Relaxed structures: CaI2 on CdPSe3

In the stack, the two sheets are strained by up to about 3% to share a cell.

The stack (Ca9Cd8I18P8Se24), relaxed in r2SCAN+rVV10:
67
Lattice="13.2476 0 0 -6.6238 11.4727 0 0 0 24.8103" pbc="T T F"
Se -1.026 1.984 7.022
Se 5.602 1.984 7.019
Se 2.103 3.854 7.019
Se 8.728 3.862 7.019
Se -1.083 5.628 7.017
Se 5.54 5.63 7.019
Se -4.336 7.723 7.02
Se 2.291 7.721 7.018
Se -1.206 9.595 7.017
Se 5.417 9.594 7.023
Se -4.392 11.368 7.021
Se 2.233 11.366 7.02
P -0.001 3.824 7.648
P 6.623 3.825 7.647
P -3.31 9.561 7.648
P 3.312 9.56 7.65
Cd 3.313 1.912 8.718
Cd 9.936 1.913 8.716
Cd 0 7.649 8.713
Cd 6.623 7.647 8.717
Cd 0 0.001 8.832
Cd 6.623 0 8.831
Cd -3.312 5.736 8.832
Cd 3.314 5.736 8.831
P -0.001 3.826 9.896
P 6.623 3.825 9.894
P -3.307 9.56 9.896
P 3.309 9.558 9.9
Se 1.076 2.023 10.536
Se 7.719 2.025 10.513
Se -2.102 3.796 10.54
Se 4.519 3.775 10.525
Se 1.034 5.67 10.503
Se 7.636 5.668 10.529
Se -2.234 7.744 10.521
Se 4.392 7.755 10.54
Se -5.41 9.531 10.523
Se 1.198 9.531 10.52
Se -2.287 11.398 10.537
Se 4.332 11.394 10.538
I 2.524 1.442 14.226
I 6.924 1.438 14.243
I 11.352 1.451 14.225
I 0.299 5.263 14.249
I 4.727 5.278 14.228
I 9.15 5.267 14.225
I -1.896 9.101 14.233
I 2.526 9.092 14.235
I 6.922 9.089 14.24
Ca 0.308 0.171 16.034
Ca 4.725 0.169 16.04
Ca 9.144 0.169 16.035
Ca -1.9 3.993 16.04
Ca 2.519 3.994 16.035
Ca 6.935 3.996 16.034
Ca -4.105 7.817 16.035
Ca 0.31 7.819 16.037
Ca 4.725 7.818 16.04
I 0.311 2.718 17.839
I 4.726 2.721 17.839
I 9.141 2.719 17.839
I -1.899 6.545 17.84
I 2.517 6.543 17.839
I 6.935 6.543 17.839
I -4.107 10.367 17.838
I 0.311 10.367 17.84
I 4.726 10.37 17.84
